Relaxed surfaces of In3Li3Zn7Mg2S13Se2 (P1)

Miller indices refer to the conventional cell with roughly a = 8.8 Å, b = 8.8 Å, c = 10.4 Å, alpha = 65.2°, beta = 65.0°, gamma = 90.2°. A slab's termination, or an adsorbate's site, needn't be the most stable one. Unless it was free, the lattice is the bulk crystal's, which may come from another functional.

A (3-14) slab (18 In, 18 Li, 12 Mg, 78 S, 12 Se and 42 Zn atoms), relaxed in r2SCAN with the first 60 atoms held:
180
Lattice="16.2427 0 0 -2.7681 20.2617 0 0 0 24.4315" pbc="T T F"
In 9.627 1.304 11.121
Zn 8.634 8.14 11.137
S 10.984 8.318 11.137
Zn 1.012 16.291 11.119
Se 2.426 0.304 11.202
S 12.05 1.707 11.154
Zn 2.967 2.701 11.204
Zn 12.509 4.019 11.234
Li 5.718 5.321 11.194
S 8.077 5.843 11.168
Zn 15.078 6.687 11.242
S 1.352 7.079 11.193
In 1.943 9.586 11.191
S 4.388 9.723 11.178
S 13.921 11.04 11.237
Li 4.858 12.116 11.179
S 7.247 12.497 11.189
Mg 14.364 13.432 11.243
Se 0.626 13.864 11.239
Zn 7.728 14.757 11.172
S 3.337 16.604 11.213
S 12.867 17.839 11.173
Mg 13.371 20.234 11.203
S 5.263 2.971 11.261
S 14.794 4.396 11.273
In 11.489 10.708 11.285
S 10.036 15.229 11.253
Zn 10.531 17.529 11.338
Li 3.875 18.968 11.273
S 6.303 19.184 11.289
S 15.225 1.116 13.143
Zn -0.46 3.413 13.112
S 1.889 3.592 13.112
Zn -1.366 10.03 13.147
Zn 8.16 11.564 13.094
S 3.772 13.113 13.147
In -2.236 16.839 13.095
S 0.188 17.242 13.129
Li 12.867 0.594 13.169
Zn 5.983 1.96 13.216
S 8.5 2.352 13.168
In 9.091 4.859 13.165
S 11.536 4.996 13.152
S 4.826 6.313 13.211
Li 12.006 7.39 13.154
S 14.395 7.77 13.163
Mg 5.27 8.705 13.217
Se 7.774 9.138 13.213
S 0.941 10.502 13.228
S 10.485 11.877 13.188
Li 11.024 14.242 13.247
Mg 4.277 15.507 13.177
Se 6.807 15.839 13.176
Zn 7.347 18.236 13.179
S 9.643 18.506 13.236
Zn 0.646 19.554 13.209
S 2.931 19.931 13.248
In 2.395 5.981 13.26
Zn 1.436 12.803 13.312
S 13.451 14.457 13.263
S 14.074 11.223 7.047
S 12.957 17.772 6.967
S 12.038 1.66 7.147
Se 5.403 2.967 7.125
S 14.897 4.363 7.069
S 8.121 5.75 7.136
Se 4.504 9.658 7.05
S 10.156 15.232 7.095
S 6.318 19.151 7.144
S 2.427 0.163 7.178
S 1.269 7.023 7.219
S 11.116 8.288 7.196
S 3.3 16.432 7.22
S 7.297 12.384 7.258
S 0.535 13.824 7.263
Li 9.722 1.265 7.385
Li 7.843 14.639 7.437
Li 8.695 7.983 7.493
Mg 2.125 9.237 7.542
Zn 12.843 3.69 7.603
In 11.889 10.465 7.587
Mg 3.074 2.422 7.694
Zn 6.079 5.192 7.683
Zn 5.201 11.833 7.672
Zn 10.865 17.296 7.651
In 4.089 18.714 7.737
In -2.671 19.948 7.667
Zn 15.322 6.374 7.826
Zn -1.604 13.268 7.776
Zn 1.129 15.912 7.844
Zn 12.814 0.826 9.071
Mg 9.001 4.774 9.109
In 2.46 6.017 9.1
Zn 1.508 12.85 9.146
S 3.836 13.022 9.144
Li 13.885 16.853 9.09
S 8.497 2.334 9.206
Li 15.677 3.483 9.165
Se 11.552 5.017 9.212
S 4.86 6.447 9.209
Zn 12.009 7.401 9.173
Zn 5.363 8.771 9.175
Li 14.853 10.08 9.154
S 0.949 10.568 9.162
Zn 7.89 11.434 9.225
S 10.465 11.781 9.198
In 10.959 14.286 9.164
Mg 7.219 18.212 9.211
Zn 0.558 19.502 9.168
S 15.201 1.084 9.253
Zn 6.167 2.112 9.288
S 1.867 3.646 9.345
S 14.33 7.75 9.316
S 7.644 9.138 9.306
S 13.446 14.501 9.253
In 4.375 15.405 9.292
S 6.787 15.807 9.264
S 0.017 17.248 9.257
Se 9.725 18.622 9.272
S 2.826 20.018 9.302
In 0.003 0.119 15.14
S 2.439 0.319 15.077
S 5.28 3.054 15.122
Zn -0.886 6.843 15.072
S 10.925 8.445 15.08
Se 13.889 11.12 15.113
In 4.912 12.052 15.101
S 7.321 12.519 15.106
S 3.362 16.679 15.144
S 12.865 17.884 15.124
S 6.284 19.139 15.095
S 11.961 1.628 15.169
Se 14.859 4.43 15.153
Zn 5.765 5.348 15.208
S 8.084 5.801 15.191
S 1.425 7.102 15.221
Zn -1.785 13.476 15.183
S 0.506 13.851 15.168
S 10.052 15.245 15.192
Zn 3.933 19.025 15.162
In 9.52 1.285 15.315
Li 2.888 2.719 15.286
Mg 12.33 4.02 15.277
Zn 8.572 8.126 15.346
Li 1.939 9.472 15.345
S 4.341 9.673 15.265
Mg 11.304 10.852 15.303
Zn 7.77 14.827 15.25
Li 1.023 16.193 15.274
Zn 10.243 17.54 15.259
Zn 13.112 0.315 16.636
Zn 6.468 1.851 16.623
Zn 1.556 12.484 16.618
Zn 11.147 13.902 16.625
Zn -0.132 3.147 16.734
In 12.259 7.215 16.663
Zn 5.706 8.453 16.731
Zn -0.996 9.945 16.675
In 4.659 15.319 16.667
In -2.062 16.569 16.784
Mg 0.809 19.393 16.808
Mg 2.554 5.719 16.888
Li 7.468 18.054 16.934
Li 9.164 4.698 17.025
Li 8.345 11.309 16.985
S 14.575 7.791 17.113
S 3.786 13.075 17.143
S 13.399 14.35 17.133
S 15.251 1.026 17.181
S 8.575 2.381 17.238
S 7.767 9.037 17.245
S 6.905 15.717 17.246
S 9.782 18.53 17.223
S 11.527 5.059 17.311
Se 4.949 6.279 17.309
S 10.602 11.897 17.301
Se 3.178 19.888 17.323
S 1.93 3.51 17.356
S 1.037 10.477 17.357
S 0.118 17.187 17.402

A (423) slab (18 In, 18 Li, 12 Mg, 78 S, 12 Se and 42 Zn atoms), relaxed in r2SCAN with the first 60 atoms held:
180
Lattice="16.7336 0 0 -0.016 19.7163 0 0 0 24.4294" pbc="T T F"
In 8.292 13.828 11.109
S 6.923 15.856 11.138
Li 2.817 17.739 11.128
S 1.451 0.027 11.155
Zn 13.883 2.001 11.219
S 12.614 3.928 11.172
Zn 13.944 5.823 11.238
Zn 8.507 5.884 11.168
Se 6.941 7.79 11.193
S 1.448 7.975 11.218
Mg 14.004 9.929 11.229
Zn 2.966 10.02 11.226
S 1.463 11.782 11.246
S 12.566 11.895 11.152
Zn 2.734 13.713 11.227
Zn 13.847 13.863 11.186
S 1.475 15.707 11.23
S 12.517 15.751 11.225
S 6.863 19.647 11.237
Zn 2.809 1.946 11.321
In 8.296 1.936 11.306
S 1.46 3.885 11.291
S 7.038 4.036 11.267
In 2.906 5.868 11.257
Se 12.542 7.838 11.251
Mg 8.442 9.84 11.258
S 6.959 11.783 11.295
Li 13.922 17.718 11.266
Li 8.408 17.757 11.287
S 12.588 0.037 11.351
In 16.671 0.039 13.079
S 15.303 2.067 13.107
Li 11.196 3.95 13.098
S 9.815 5.954 13.125
S 4.243 9.855 13.141
Zn 0.136 11.811 13.138
S 4.196 17.822 13.122
Zn 5.492 0.074 13.155
S 9.854 1.917 13.199
S 4.162 1.961 13.194
Li 5.568 3.929 13.236
S 15.242 5.857 13.206
Zn 5.512 7.928 13.189
S 15.401 9.963 13.237
Zn 5.574 11.75 13.208
In 11.269 11.795 13.226
Se 15.304 13.717 13.162
Se 4.171 13.765 13.22
S 9.811 13.902 13.188
Mg 0.071 15.767 13.228
Mg 5.634 15.855 13.198
Zn 11.329 15.947 13.195
S 9.826 17.708 13.216
Zn 11.097 19.64 13.197
Li 0.053 3.967 13.256
S 4.217 5.964 13.32
Zn 11.173 7.873 13.29
In 16.659 7.863 13.276
S 9.823 9.812 13.26
S 15.322 17.71 13.265
S 1.399 3.82 7.137
S 6.932 4.022 7.1
S 1.425 11.735 7.086
S 12.563 11.78 7.097
S 6.946 11.858 7.114
Se 6.782 15.61 7.05
Se 12.425 15.652 7.13
S 12.517 0.034 7.193
S 12.385 3.885 7.18
S 6.788 7.817 7.203
S 12.452 7.889 7.241
S 1.396 7.966 7.168
S 6.872 19.602 7.246
S 1.414 15.827 7.254
S 1.376 19.599 7.272
Li 2.554 5.854 7.353
Li 13.666 5.896 7.473
Li 8.295 5.974 7.508
In 7.952 1.991 7.627
Mg 13.7 17.711 7.63
Zn 2.342 1.922 7.693
Zn 13.498 2.074 7.717
In 7.997 9.797 7.724
Zn 13.433 9.82 7.698
Zn 13.559 13.628 7.726
Zn 8.052 13.71 7.693
Mg 8.104 17.593 7.715
Zn 2.478 9.833 7.803
In 2.552 13.69 7.754
Zn 2.548 17.789 7.86
Li 11.195 11.786 9.046
Zn 11.206 7.778 9.119
Zn 5.514 7.906 9.146
In 16.644 7.883 9.071
Se 15.336 1.894 9.247
Mg 0.158 3.973 9.154
Mg 5.659 4.072 9.193
Zn 11.451 4.241 9.191
S 4.183 5.984 9.165
S 15.279 9.923 9.162
Li 0.05 11.768 9.2
Li 5.606 11.782 9.197
S 9.795 13.811 9.162
Zn 5.582 15.753 9.179
S 4.3 17.692 9.239
Zn 0.087 19.686 9.188
Se 4.206 1.924 9.27
S 9.823 2.029 9.272
S 15.319 5.841 9.315
S 9.845 5.879 9.295
S 4.195 9.845 9.271
S 9.853 9.786 9.277
S 15.267 13.706 9.276
Zn 11.249 15.703 9.269
In 16.658 15.723 9.311
S 9.837 17.632 9.338
S 15.39 17.821 9.321
Zn 5.548 19.634 9.259
In 11.236 19.643 9.29
S 4.277 13.805 9.417
S 12.653 4.071 15.042
S 1.479 0.092 15.136
S 1.518 3.942 15.125
In 8.287 6.03 15.062
S 12.593 7.887 15.139
S 6.918 8.031 15.091
S 1.453 11.903 15.075
S 12.585 15.772 15.132
Se 6.968 19.608 15.098
Mg 8.405 1.948 15.208
Zn 2.946 2.116 15.165
Mg 13.992 2.068 15.172
S 6.993 3.932 15.223
Zn 2.805 5.896 15.239
Zn 13.977 6.038 15.206
S 1.5 7.855 15.176
Li 2.886 9.926 15.211
S 6.858 11.77 15.177
Zn 13.902 13.874 15.239
S 1.44 15.726 15.232
S 7.035 15.889 15.194
Zn 8.607 17.638 15.23
Zn 13.974 17.587 15.236
Se 12.586 19.673 15.177
Li 8.425 9.927 15.346
Li 13.956 9.862 15.322
S 12.59 11.879 15.29
Zn 2.864 13.819 15.344
In 8.278 13.779 15.339
In 2.964 17.63 15.25
In 10.878 4.02 16.644
Zn 16.57 4.022 16.581
Zn 10.928 8.104 16.614
Zn 5.194 0.056 16.667
Zn 5.204 3.95 16.653
Zn 10.771 11.751 16.74
Zn 5.049 11.886 16.707
In 16.345 11.874 16.659
Zn 10.753 19.613 16.711
Mg 5.216 8.039 16.805
In 16.308 19.682 16.755
Mg 16.568 7.921 16.895
Li 10.93 15.82 16.905
Li 16.565 15.725 16.984
Li 5.413 15.818 17.032
S 4.154 2.004 17.125
S 15.395 2.128 17.211
S 9.738 6.096 17.165
S 9.781 13.717 17.223
S 4.135 13.854 17.195
S 15.149 13.863 17.194
S 15.2 17.676 17.245
S 9.642 17.81 17.245
S 9.807 1.96 17.254
Se 15.238 5.83 17.298
Se 4.051 5.876 17.342
S 9.806 9.836 17.34
S 4.066 9.985 17.283
S 4.135 17.896 17.331
S 15.316 9.853 17.38

A (13-1) slab (18 In, 18 Li, 12 Mg, 78 S, 12 Se and 42 Zn atoms), relaxed in r2SCAN with the first 60 atoms held:
180
Lattice="16.2547 0 0 -2.9628 20.3005 0 0 0 24.4283" pbc="T T F"
S 7.124 0.933 11.114
In 15.208 6.751 11.109
Zn -1.953 13.486 11.113
Zn 0.016 0.053 11.24
Mg 9.536 1.217 11.239
S 3.338 4.912 11.249
S 12.796 6.346 11.217
S 6.189 7.768 11.222
S 9.013 10.342 11.22
In 11.526 10.834 11.235
Li 4.623 12.138 11.209
S 11.943 13.255 11.2
S -1.572 15.803 11.174
Se 8.023 17.313 11.24
Zn 10.469 17.556 11.165
S 0.441 2.325 11.315
Zn 2.732 2.629 11.314
Se 10.042 3.717 11.261
Zn 12.481 4.012 11.302
Li 5.75 5.39 11.254
Zn 8.497 7.848 11.276
S -0.462 9.123 11.281
Zn 1.869 9.505 11.281
S 2.257 11.789 11.253
S 5.142 14.516 11.327
Mg 7.566 14.813 11.309
S 1.364 18.571 11.336
Li 3.765 18.857 11.289
S 10.998 19.848 11.296
In 0.842 16.173 11.35
In 6.14 2.01 13.078
Zn 5.234 8.746 13.083
S 5.615 11.062 13.143
Zn 1.401 12.815 13.134
S 11.348 16.493 13.084
S 10.525 0.171 13.218
Li 12.937 0.649 13.223
S 3.728 1.606 13.186
S 13.376 3.027 13.191
Zn 15.683 3.107 13.245
Zn 9.055 4.765 13.25
S -0.055 5.601 13.189
In 2.458 6.094 13.204
S 9.444 7.048 13.223
Li 11.809 7.397 13.178
S 2.875 8.515 13.169
Se -1.045 12.572 13.209
Zn 4.24 15.613 13.209
Mg 13.759 16.776 13.209
Se -1.989 19.277 13.23
S 6.725 4.382 13.25
S 12.328 9.775 13.296
Mg 14.753 10.073 13.278
In 8.029 11.432 13.32
S 8.551 13.831 13.305
Li 10.951 14.116 13.259
S 1.93 15.107 13.266
S 4.665 17.885 13.284
Zn 6.956 18.189 13.283
Zn 0.45 19.572 13.271
S -1.567 15.793 7.022
S 0.485 2.425 7.087
Se 12.814 6.638 7.149
S -0.476 9.201 7.101
S 9.035 10.423 7.102
Se 11.879 13.326 7.132
S 7.007 0.978 7.203
S 9.88 3.818 7.199
S 3.248 4.999 7.198
S 6.11 7.822 7.243
S 5.162 14.363 7.186
S 8.027 17.31 7.181
S 2.257 11.863 7.329
S 1.424 18.591 7.259
S 10.828 19.843 7.286
Li 9.295 1.581 7.436
Li 7.514 15.008 7.436
Li 8.474 8.141 7.536
Mg 11.289 10.934 7.584
In 0.621 16.368 7.645
Zn 2.585 2.903 7.746
Mg 12.082 4.313 7.718
Zn 15.05 7.2 7.673
Zn 1.567 9.728 7.743
In 16.058 0.264 7.786
In 5.543 5.595 7.806
Zn 4.405 12.321 7.814
Zn 14.107 13.723 7.782
Zn 3.597 19.224 7.816
Zn 10.083 17.629 7.868
Zn 6.377 1.989 9.113
Zn 9.168 4.744 9.127
S -0.083 5.718 9.103
Li -1.414 10.105 9.134
In 8.081 11.455 9.052
Li 13.705 16.811 9.104
Zn 7.156 18.211 9.07
S 10.411 0.245 9.182
Li -0.485 3.353 9.249
Zn 10.932 14.174 9.229
In 4.464 15.505 9.181
Se 3.867 1.726 9.332
S 13.399 3.022 9.331
Mg 2.317 6.01 9.254
Zn 11.813 7.358 9.264
Se 2.897 8.476 9.304
Zn 5.381 8.727 9.259
S 12.439 9.666 9.284
S 5.649 11.066 9.252
S -0.992 12.499 9.275
Zn 1.318 12.583 9.299
S 8.601 13.855 9.288
S 1.882 15.048 9.31
S 11.373 16.49 9.31
S 4.783 17.939 9.252
Mg 0.418 19.559 9.303
In 12.807 0.63 9.367
S 6.802 4.27 9.367
S 9.521 7.047 9.361
S -1.993 19.182 9.384
S 2.317 11.714 14.997
S 7.11 0.823 15.142
S 10.073 3.742 15.135
Zn 12.429 3.977 15.117
S 12.797 6.322 15.124
In 10.289 17.539 15.064
S 1.37 18.544 15.108
Zn 16.219 0.025 15.235
In 9.656 1.316 15.229
S 0.421 2.282 15.17
S 3.316 4.958 15.228
Se 6.147 7.831 15.159
Zn 8.626 8 15.226
S 11.912 13.096 15.189
Se 5.178 14.527 15.197
S -1.452 15.734 15.185
S 7.897 17.152 15.174
S 10.961 19.919 15.246
Li 2.77 2.597 15.277
Mg 5.77 5.355 15.325
In 15.185 6.724 15.317
S -0.463 9.113 15.27
S 9.091 10.368 15.253
Zn 11.38 10.805 15.254
Mg 4.775 11.986 15.297
Zn 14.169 13.442 15.286
Zn 7.636 14.776 15.316
Li 0.964 16.199 15.31
Zn 3.74 18.648 15.271
Li 1.969 9.335 15.368
Zn 15.526 3.561 16.628
In 1.214 13.072 16.641
Zn 10.576 14.211 16.591
Zn 0.22 19.755 16.576
Zn 2.249 6.352 16.703
Zn 14.503 10.348 16.685
In 13.531 17.137 16.669
In 5.839 2.159 16.843
Mg 11.543 7.604 16.768
Zn 4.855 9.065 16.829
Zn 3.936 15.858 16.765
Mg 12.66 0.875 16.875
Li 8.951 4.849 16.966
Li 6.745 18.34 16.978
Li 7.851 11.583 17.052
S 0.081 5.636 17.183
S 9.331 7.111 17.189
S -1.089 12.483 17.191
S 8.511 13.924 17.225
S 11.266 16.455 17.159
S -1.984 19.363 17.191
S 10.41 0.317 17.295
Se 13.306 3.235 17.312
S 5.552 11.098 17.327
S 4.447 17.953 17.284
S 3.622 1.498 17.367
S 6.633 4.301 17.353
S 2.798 8.351 17.38
Se 12.317 9.918 17.353
S 1.836 15.227 17.39

A (-241) slab (18 In, 18 Li, 12 Mg, 78 S, 12 Se and 42 Zn atoms), relaxed in r2SCAN with the first 60 atoms held:
180
Lattice="16.7336 0 0 0.0112 19.6965 0 0 0 24.4561" pbc="T T F"
Zn 2.983 1.951 11.113
Mg 14.021 1.953 11.205
S 15.418 3.962 11.182
S 4.221 7.786 11.209
S 9.833 11.728 11.248
S 4.236 11.923 11.239
In 8.319 13.652 11.247
Zn 13.874 13.729 11.213
S 9.838 15.731 11.187
Zn 13.902 17.701 11.246
S 15.322 19.589 11.191
Mg 8.459 1.982 11.293
S 4.261 3.866 11.29
S 9.84 3.984 11.334
Li 2.842 5.792 11.28
Li 13.948 5.93 11.302
Li 8.434 5.95 11.263
S 9.852 7.879 11.323
S 15.348 7.928 11.322
Zn 8.525 9.771 11.305
In 2.924 9.86 11.322
S 15.261 11.809 11.344
Se 4.198 15.762 11.324
Zn 2.829 17.802 11.301
In 8.316 17.787 11.311
S 4.182 19.676 11.297
S 9.874 19.68 11.341
Zn 13.963 9.84 11.367
Zn 2.761 13.769 11.363
Se 15.331 15.704 11.371
Zn 11.355 7.848 13.085
S 1.465 1.931 13.158
Zn 5.529 3.901 13.217
S 6.949 5.79 13.163
Mg 5.659 7.85 13.176
S 7.057 9.859 13.154
Li 0.072 11.847 13.235
S 12.593 13.683 13.181
S 1.471 17.625 13.219
S 12.608 17.82 13.21
In 16.691 19.549 13.219
Zn 5.512 19.625 13.185
Se 6.958 1.905 13.343
Se 12.559 1.963 13.296
Zn 11.19 4.003 13.273
In 16.677 3.988 13.283
S 1.501 5.881 13.313
S 12.543 5.876 13.269
Mg 0.097 7.879 13.264
S 12.632 9.763 13.262
S 1.478 9.881 13.305
Li 11.214 11.689 13.251
Li 5.586 11.827 13.273
S 1.49 13.776 13.295
S 6.986 13.825 13.294
Zn 0.163 15.668 13.277
Zn 5.601 15.737 13.339
In 11.296 15.757 13.293
S 6.899 17.706 13.316
Zn 11.133 19.666 13.335
S 4.228 0.159 7.149
S 15.468 11.825 7.134
S 9.861 19.576 7.073
Se 4.29 3.949 7.196
Se 15.488 3.889 7.201
S 15.377 7.77 7.222
S 10.066 11.838 7.173
S 4.277 15.778 7.157
S 15.441 15.826 7.222
S 15.381 19.65 7.167
S 9.831 3.911 7.264
S 4.223 7.82 7.312
S 9.947 7.839 7.314
S 4.299 11.767 7.266
S 9.967 15.803 7.288
Li 3.022 13.754 7.521
Li 8.792 13.779 7.473
Li 14.153 13.895 7.472
Mg 14.246 9.878 7.585
Zn 14.399 1.823 7.719
Zn 3.359 9.852 7.715
Mg 8.825 9.981 7.71
In 8.631 1.746 7.757
Zn 3.093 1.968 7.845
Zn 14.328 5.824 7.821
Zn 8.878 17.63 7.797
Zn 14.422 17.713 7.796
In 3.177 17.795 7.751
Zn 3.146 5.913 7.864
In 8.614 5.961 7.9
Zn 11.44 15.744 8.998
Li 0.001 0.018 9.13
Li 5.524 0.013 9.25
S 12.608 1.859 9.19
Zn 5.508 7.889 9.232
S 1.464 9.868 9.226
Zn 5.482 11.887 9.198
Zn 11.087 11.996 9.183
S 6.99 13.688 9.18
Mg 5.64 15.715 9.154
Mg 16.74 15.775 9.182
S 7.046 17.775 9.189
Li 11.231 19.538 9.222
Zn 0.1 3.851 9.26
Zn 5.464 3.919 9.321
S 1.424 5.815 9.336
S 12.585 6.018 9.275
In 16.727 7.808 9.28
In 16.589 11.993 9.252
S 12.565 13.764 9.328
S 12.66 17.679 9.309
S 1.446 1.978 9.375
S 6.908 2.027 9.378
In 11.345 3.914 9.391
S 6.805 5.896 9.437
Zn 11.15 7.911 9.396
Se 6.956 9.83 9.384
Se 12.518 9.89 9.386
S 1.485 13.805 9.392
S 1.427 17.788 9.426
S 9.807 7.804 15.061
S 15.255 11.74 15.111
Zn 3.002 13.775 15.07
S 15.395 15.766 15.119
S 9.835 3.803 15.165
S 4.245 4.022 15.189
Zn 13.831 5.706 15.223
Se 4.17 7.813 15.242
Zn 2.874 9.847 15.242
Zn 13.929 9.799 15.183
In 8.351 9.875 15.242
S 4.144 11.764 15.212
S 9.817 11.833 15.207
Mg 13.929 13.809 15.235
S 4.237 15.687 15.222
S 4.265 19.611 15.185
S 9.851 19.669 15.24
S 15.335 0.021 15.259
In 2.91 1.962 15.345
S 15.273 3.885 15.299
In 8.254 5.636 15.258
Se 15.294 7.792 15.315
Mg 8.374 13.833 15.348
S 9.839 15.766 15.276
Li 2.89 17.68 15.303
Li 13.907 17.77 15.336
Zn 8.449 1.845 15.426
Zn 13.89 1.942 15.398
Zn 2.697 5.758 15.382
Li 8.412 17.746 15.421
In 0.389 11.737 16.603
In 11.668 7.783 16.712
Zn 5.832 11.837 16.695
Zn 11.504 11.868 16.699
In 0.42 15.809 16.738
Zn 11.626 19.631 16.713
Zn 0.474 7.729 16.76
Zn 5.994 7.846 16.766
Zn 5.926 15.779 16.76
Zn 11.553 15.878 16.801
Mg 6.099 19.666 16.837
Mg 0.322 0.001 16.927
Li 11.39 3.68 17.012
Li 5.866 3.894 17.05
Li 0.237 3.98 17.069
S 1.542 9.737 17.218
S 12.643 9.933 17.197
S 1.631 13.725 17.215
S 12.728 1.798 17.305
S 1.522 1.985 17.321
S 7.175 1.996 17.278
S 12.682 5.747 17.265
S 1.555 5.913 17.326
S 7.102 6.002 17.348
S 6.95 9.865 17.258
S 12.627 17.707 17.338
Se 12.621 13.789 17.43
S 7.027 17.575 17.354
Se 6.969 13.72 17.471
S 1.567 17.715 17.465
